Relaxed structures from a DFT study of MeCHO adsorbed on dried amorphous SiO2, with strained, exposed Si and 1.4 free OH per nm²

They can include metastable forms and reference structures, such as a clean host or a free molecule. Learned potentials proposed many of the starting structures, and made any amorphous part.

A slab (C2H12O59Si29), relaxed in r2SCAN+rVV10 with the first 34 atoms held:
102
Lattice="12.0481 0 0 -0.1842 12.0409 0 0 0 31" pbc="T T F"
H 6.495 8.504 5
H 1.397 2.37 5.221
H 5.891 4.253 5.189
H 11.44 11.547 5.236
O 0.269 11.591 5.618
O 0.771 2.226 5.933
O 8.161 3.645 6.092
H 10.633 4.226 6.212
Si 6.606 3.958 6.436
Si 6.571 8.685 6.449
Si 0.771 0.764 6.654
O 7.192 10.182 6.744
H 2.94 4.14 6.884
Si 9.444 3.98 7.027
O 5.941 2.668 7.147
O 7.549 7.546 7.092
O 5.076 8.57 7.086
O 2.237 0.405 7.21
O 6.488 5.182 7.481
O 9.145 0.083 7.704
O 11.695 0.874 7.784
O 9.067 5.368 7.81
O 3.884 10.753 7.875
O 9.703 2.679 7.951
Si 7.654 6.183 7.968
Si 7.948 10.878 8
Si 3.326 0.06 8.346
Si 10.2 1.178 8.301
Si 4.285 9.267 8.312
O 8.806 9.659 8.647
O 2.967 8.441 8.835
O 6.863 11.426 9.101
O 5.329 9.28 9.562
O 2.308 11.819 9.685
Si 2.998 4.278 8.364
O 3.073 5.873 8.534
Si 5.359 2.492 8.631
O 4.486 1.139 8.655
O 4.362 3.69 9.018
O 1.769 3.615 9.214
O 7.378 6.419 9.546
O 6.678 2.593 9.555
Si 2.867 7.037 9.604
O 10.407 1.047 9.883
Si 9.16 9.512 10.245
O 1.415 6.794 10.289
O 10.643 10.06 10.548
O 9.194 3.193 10.704
O 4.103 7.119 10.665
Si 7.108 11.609 10.69
Si 7.714 2.53 10.772
Si 1.37 3.286 10.766
O 9.021 7.993 10.779
O 11.82 3.089 10.871
O 8.074 0.956 10.986
Si 10.477 2.203 11.018
Si 7.731 7.032 10.998
Si 5.043 8.426 10.952
O 8.059 10.371 11.078
Si 2.036 0.277 11.163
O 2.111 1.914 11.251
O 0.325 11.873 11.449
O 6.453 7.896 11.525
O 1.764 4.6 11.681
O 5.826 11.795 11.671
Si 1.198 6.138 11.759
Si 11.342 10.691 11.875
O 4.284 9.36 12.022
O 6.983 3.117 12.062
O 8.044 5.911 12.12
O 11.721 6.102 12.326
O 2.822 11.623 12.267
O 10.4 1.478 12.441
O 0.248 9.507 12.476
O 1.933 7.251 12.72
O 10.163 11.159 12.89
Si 3.601 10.42 13.034
Si 6.27 0.037 13.295
Si 9.389 0.486 13.365
Si 1.189 8.556 13.383
O 7.69 11.687 13.485
Si 7.355 2.739 13.599
Si 8.215 5.729 13.732
O 6.151 1.588 13.868
Si 11.378 6.336 13.917
O 2.447 9.536 13.873
O 4.842 11.138 13.89
O 8.685 1.93 13.958
O 9.776 6.091 14.102
O 7.624 4.258 14.21
O 0.032 7.794 14.337
H 6.446 6.867 14.477
O 7.402 6.873 14.555
H 8.727 9.934 14.593
H 11.796 4.377 14.884
O 0.106 5.267 14.864
O 10.089 0.257 15.056
H 10.31 9.337 15.138
C 9.431 9.944 15.419
C 9.953 11.269 15.743
H 9.033 9.476 16.322
H 10.476 11.389 16.7

A slab (C2H12O59Si29), relaxed in r2SCAN+rVV10 with the first 34 atoms held:
102
Lattice="12.0481 0 0 -0.1842 12.0409 0 0 0 31" pbc="T T F"
H 6.495 8.504 5
H 1.397 2.37 5.221
H 5.891 4.253 5.189
H 11.44 11.547 5.236
O 0.269 11.591 5.618
O 0.771 2.226 5.933
O 8.161 3.645 6.092
H 10.633 4.226 6.212
Si 6.606 3.958 6.436
Si 6.571 8.685 6.449
Si 0.771 0.764 6.654
O 7.192 10.182 6.744
H 2.94 4.14 6.884
Si 9.444 3.98 7.027
O 5.941 2.668 7.147
O 7.549 7.546 7.092
O 5.076 8.57 7.086
O 2.237 0.405 7.21
O 6.488 5.182 7.481
O 9.145 0.083 7.704
O 11.695 0.874 7.784
O 9.067 5.368 7.81
O 3.884 10.753 7.875
O 9.703 2.679 7.951
Si 7.654 6.183 7.968
Si 7.948 10.878 8
Si 3.326 0.06 8.346
Si 10.2 1.178 8.301
Si 4.285 9.267 8.312
O 8.806 9.659 8.647
O 2.967 8.441 8.835
O 6.863 11.426 9.101
O 5.329 9.28 9.562
O 2.308 11.819 9.685
Si 3.001 4.279 8.364
O 3.075 5.874 8.534
Si 5.36 2.491 8.631
O 4.486 1.139 8.655
O 4.365 3.691 9.018
O 1.773 3.615 9.215
O 7.377 6.418 9.545
O 6.679 2.585 9.555
Si 2.866 7.038 9.605
O 10.406 1.047 9.883
Si 9.161 9.51 10.244
O 1.415 6.793 10.29
O 10.645 10.056 10.544
O 9.193 3.192 10.705
O 4.102 7.119 10.666
Si 7.109 11.606 10.691
Si 7.714 2.527 10.773
Si 1.372 3.288 10.766
O 9.021 7.99 10.776
O 11.82 3.092 10.866
O 8.077 0.954 10.993
Si 10.48 2.205 11.015
Si 7.731 7.031 10.997
Si 5.043 8.426 10.953
O 8.06 10.369 11.077
Si 2.036 0.277 11.163
O 2.11 1.914 11.252
O 0.324 11.872 11.447
O 6.453 7.894 11.525
O 1.763 4.601 11.684
O 5.829 11.793 11.673
Si 1.198 6.14 11.762
Si 11.344 10.687 11.872
O 4.284 9.36 12.022
O 6.981 3.115 12.062
O 8.043 5.908 12.118
O 11.722 6.105 12.332
O 2.823 11.623 12.267
O 10.407 1.478 12.438
O 0.253 9.505 12.47
O 1.936 7.253 12.72
O 10.159 11.157 12.883
Si 3.601 10.421 13.034
Si 6.274 0.032 13.297
Si 9.386 0.493 13.352
Si 1.189 8.556 13.385
O 7.693 11.682 13.491
Si 7.355 2.739 13.598
Si 8.215 5.73 13.732
O 6.156 1.585 13.87
Si 11.377 6.344 13.922
O 2.447 9.538 13.874
O 4.843 11.137 13.891
O 8.689 1.933 13.954
O 9.775 6.087 14.103
O 7.625 4.256 14.209
O 0.037 7.798 14.341
H 6.444 6.887 14.436
O 7.396 6.87 14.552
H 11.79 4.385 14.889
O 0.103 5.274 14.872
H 9.172 10.35 14.995
O 10.054 0.193 15.058
C 9.747 11.103 15.546
H 11.059 9.914 16.613
C 10.365 10.739 16.82
H 10.882 11.573 17.286
H 9.606 10.313 17.481

A slab (C2H12O59Si29), relaxed in r2SCAN+rVV10 with the first 34 atoms held:
102
Lattice="12.0481 0 0 -0.1842 12.0409 0 0 0 31" pbc="T T F"
H 6.495 8.504 5
H 1.397 2.37 5.221
H 5.891 4.253 5.189
H 11.44 11.547 5.236
O 0.269 11.591 5.618
O 0.771 2.226 5.933
O 8.161 3.645 6.092
H 10.633 4.226 6.212
Si 6.606 3.958 6.436
Si 6.571 8.685 6.449
Si 0.771 0.764 6.654
O 7.192 10.182 6.744
H 2.94 4.14 6.884
Si 9.444 3.98 7.027
O 5.941 2.668 7.147
O 7.549 7.546 7.092
O 5.076 8.57 7.086
O 2.237 0.405 7.21
O 6.488 5.182 7.481
O 9.145 0.083 7.704
O 11.695 0.874 7.784
O 9.067 5.368 7.81
O 3.884 10.753 7.875
O 9.703 2.679 7.951
Si 7.654 6.183 7.968
Si 7.948 10.878 8
Si 3.326 0.06 8.346
Si 10.2 1.178 8.301
Si 4.285 9.267 8.312
O 8.806 9.659 8.647
O 2.967 8.441 8.835
O 6.863 11.426 9.101
O 5.329 9.28 9.562
O 2.308 11.819 9.685
Si 2.995 4.276 8.365
O 3.064 5.871 8.538
Si 5.359 2.493 8.631
O 4.486 1.139 8.655
O 4.361 3.692 9.017
O 1.768 3.612 9.217
O 7.38 6.418 9.546
O 6.677 2.598 9.555
Si 2.866 7.039 9.606
O 10.406 1.046 9.882
Si 9.16 9.512 10.244
O 1.415 6.806 10.296
O 10.643 10.061 10.546
O 9.194 3.191 10.707
O 4.103 7.117 10.665
Si 7.107 11.608 10.69
Si 7.713 2.53 10.773
Si 1.367 3.282 10.768
O 9.023 7.992 10.778
O 11.818 3.085 10.871
O 8.07 0.956 10.982
Si 10.476 2.199 11.021
Si 7.736 7.029 10.999
Si 5.047 8.423 10.951
O 8.059 10.369 11.078
Si 2.038 0.276 11.164
O 2.112 1.912 11.253
O 6.455 7.89 11.526
O 0.328 11.868 11.451
O 1.763 4.601 11.681
O 5.826 11.791 11.673
Si 1.196 6.137 11.758
Si 11.345 10.686 11.875
O 4.287 9.355 12.023
O 6.981 3.114 12.064
O 8.053 5.908 12.12
O 11.724 6.105 12.336
O 2.827 11.62 12.265
O 10.398 1.459 12.434
O 0.256 9.494 12.46
O 1.939 7.233 12.739
O 10.17 11.146 12.899
Si 3.606 10.42 13.032
Si 6.275 0.034 13.296
Si 9.394 0.478 13.369
Si 1.193 8.555 13.38
O 7.692 11.678 13.485
Si 7.361 2.735 13.599
Si 8.224 5.724 13.735
O 6.154 1.584 13.869
Si 11.375 6.332 13.927
O 2.451 9.532 13.87
O 4.846 11.134 13.891
O 8.686 1.921 13.954
O 9.78 6.098 14.111
O 7.629 4.254 14.208
O 0.043 7.798 14.344
H 6.456 6.908 14.399
O 7.403 6.871 14.547
H 8.729 9.926 14.597
O 0.002 5.201 14.878
O 10.085 0.25 15.06
H 0.918 5.33 15.128
H 10.307 9.33 15.158
C 9.427 9.938 15.428
C 9.946 11.266 15.751
H 9.019 9.476 16.329
H 10.464 11.389 16.71

A slab (C2H12O59Si29), relaxed in r2SCAN+rVV10 with the first 34 atoms held:
102
Lattice="12.0481 0 0 -0.1842 12.0409 0 0 0 31" pbc="T T F"
H 6.495 8.504 5
H 1.397 2.37 5.221
H 5.891 4.253 5.189
H 11.44 11.547 5.236
O 0.269 11.591 5.618
O 0.771 2.226 5.933
O 8.161 3.645 6.092
H 10.633 4.226 6.212
Si 6.606 3.958 6.436
Si 6.571 8.685 6.449
Si 0.771 0.764 6.654
O 7.192 10.182 6.744
H 2.94 4.14 6.884
Si 9.444 3.98 7.027
O 5.941 2.668 7.147
O 7.549 7.546 7.092
O 5.076 8.57 7.086
O 2.237 0.405 7.21
O 6.488 5.182 7.481
O 9.145 0.083 7.704
O 11.695 0.874 7.784
O 9.067 5.368 7.81
O 3.884 10.753 7.875
O 9.703 2.679 7.951
Si 7.654 6.183 7.968
Si 7.948 10.878 8
Si 3.326 0.06 8.346
Si 10.2 1.178 8.301
Si 4.285 9.267 8.312
O 8.806 9.659 8.647
O 2.967 8.441 8.835
O 6.863 11.426 9.101
O 5.329 9.28 9.562
O 2.308 11.819 9.685
Si 2.984 4.293 8.352
O 3.083 5.885 8.52
Si 5.342 2.503 8.633
O 4.484 1.141 8.651
O 4.336 3.694 9.009
O 1.747 3.641 9.198
O 6.595 2.639 9.642
O 7.397 6.401 9.553
Si 2.866 7.04 9.598
O 10.464 1.077 9.87
O 1.399 6.795 10.248
Si 9.104 9.526 10.278
O 9.168 3.246 10.539
O 4.089 7.121 10.673
O 10.519 10.172 10.722
Si 7.067 11.623 10.683
Si 7.734 2.517 10.756
Si 1.366 3.319 10.753
O 9.014 7.995 10.785
O 8.117 0.938 10.863
Si 10.454 2.301 10.919
O 11.809 3.163 10.87
Si 7.741 7.004 11.018
Si 5.05 8.42 10.958
O 7.948 10.337 11.085
Si 2.029 0.29 11.163
O 2.091 1.935 11.229
O 6.449 7.857 11.52
O 0.311 11.912 11.495
O 5.789 11.932 11.641
O 1.777 4.632 11.665
Si 1.188 6.173 11.731
O 4.306 9.396 11.998
Si 11.327 10.764 12.006
O 8.07 5.882 12.142
O 7.206 2.979 12.184
O 10.219 1.606 12.338
O 11.727 6.125 12.315
O 2.82 11.637 12.259
O 0.205 9.553 12.556
O 1.934 7.305 12.66
Si 3.609 10.431 13.026
O 10.249 11.34 13.135
Si 9.323 0.532 13.221
Si 6.254 0.084 13.278
H 5.183 5.005 13.304
O 7.689 11.728 13.314
H 3.442 4.605 13.429
Si 1.191 8.579 13.403
Si 7.524 2.662 13.748
Si 8.271 5.714 13.771
Si 11.426 6.327 13.927
O 2.458 9.554 13.857
O 4.847 11.178 13.862
O 6.244 1.586 13.983
C 4.314 4.988 13.962
O 9.841 6.048 14.119
O 8.812 1.762 14.234
O 7.806 4.186 14.275
H 6.486 6.977 14.418
O 0.098 7.763 14.354
C 4.023 6.335 14.522
O 4.779 7.282 14.47
O 7.435 6.805 14.582
H 4.493 4.299 14.795
O 0.205 5.234 14.805
H 11.835 4.38 14.938
H 3.047 6.442 15.034

A slab (C2H12O59Si29), relaxed in r2SCAN+rVV10 with the first 34 atoms held:
102
Lattice="12.0481 0 0 -0.1842 12.0409 0 0 0 31" pbc="T T F"
H 6.495 8.504 5
H 1.397 2.37 5.221
H 5.891 4.253 5.189
H 11.44 11.547 5.236
O 0.269 11.591 5.618
O 0.771 2.226 5.933
O 8.161 3.645 6.092
H 10.633 4.226 6.212
Si 6.606 3.958 6.436
Si 6.571 8.685 6.449
Si 0.771 0.764 6.654
O 7.192 10.182 6.744
H 2.94 4.14 6.884
Si 9.444 3.98 7.027
O 5.941 2.668 7.147
O 7.549 7.546 7.092
O 5.076 8.57 7.086
O 2.237 0.405 7.21
O 6.488 5.182 7.481
O 9.145 0.083 7.704
O 11.695 0.874 7.784
O 9.067 5.368 7.81
O 3.884 10.753 7.875
O 9.703 2.679 7.951
Si 7.654 6.183 7.968
Si 7.948 10.878 8
Si 3.326 0.06 8.346
Si 10.2 1.178 8.301
Si 4.285 9.267 8.312
O 8.806 9.659 8.647
O 2.967 8.441 8.835
O 6.863 11.426 9.101
O 5.329 9.28 9.562
O 2.308 11.819 9.685
Si 2.965 4.297 8.366
O 4.473 1.149 8.647
Si 5.332 2.507 8.627
O 2.996 5.886 8.574
O 4.338 3.711 9
O 1.742 3.633 9.22
O 7.351 6.409 9.541
O 6.599 2.595 9.619
Si 2.84 7.062 9.643
O 10.459 1.089 9.874
Si 9.114 9.485 10.284
O 1.406 6.91 10.379
O 9.137 3.236 10.557
O 4.09 7.122 10.685
Si 7.081 11.593 10.68
Si 7.714 2.485 10.753
Si 1.339 3.352 10.779
O 8.982 7.95 10.793
O 10.535 10.094 10.776
O 8.123 0.91 10.897
Si 10.444 2.313 10.931
O 11.779 3.196 10.865
Si 5.041 8.425 10.943
Si 7.679 6.988 11.014
O 7.967 10.315 11.083
Si 2.028 0.304 11.162
O 2.036 1.944 11.239
O 6.438 7.902 11.53
O 0.34 11.837 11.519
O 5.794 11.868 11.63
O 1.736 4.674 11.685
Si 1.113 6.203 11.814
O 4.281 9.418 11.941
O 7.868 5.827 12.124
Si 11.324 10.73 12.059
O 7.125 2.929 12.157
O 11.599 6.06 12.215
O 2.883 11.713 12.242
O 10.238 1.606 12.348
O 0.162 9.54 12.73
O 1.731 7.284 12.893
Si 3.662 10.486 12.97
O 10.228 11.349 13.148
Si 9.3 0.555 13.203
Si 6.265 0.01 13.26
O 7.696 11.69 13.328
Si 1.276 8.71 13.576
Si 7.34 2.587 13.73
Si 8.111 5.411 13.697
Si 11.028 5.969 13.749
O 9.697 5.068 13.765
O 2.578 9.644 13.847
O 4.903 11.097 13.864
O 6.131 1.488 13.956
O 8.707 1.791 14.168
O 10.608 7.479 14.232
O 7.327 4.101 14.308
H 8.128 7.45 14.551
O 0.07 5.267 14.724
O 7.661 6.619 14.674
H 0.819 5.802 14.999
O 0.599 8.311 15.01
H 10.856 9.316 15
C 11.24 8.31 15.195
C 10.937 7.863 16.602
H 11.327 6.859 16.77
H 9.859 7.854 16.762
H 11.399 8.546 17.314
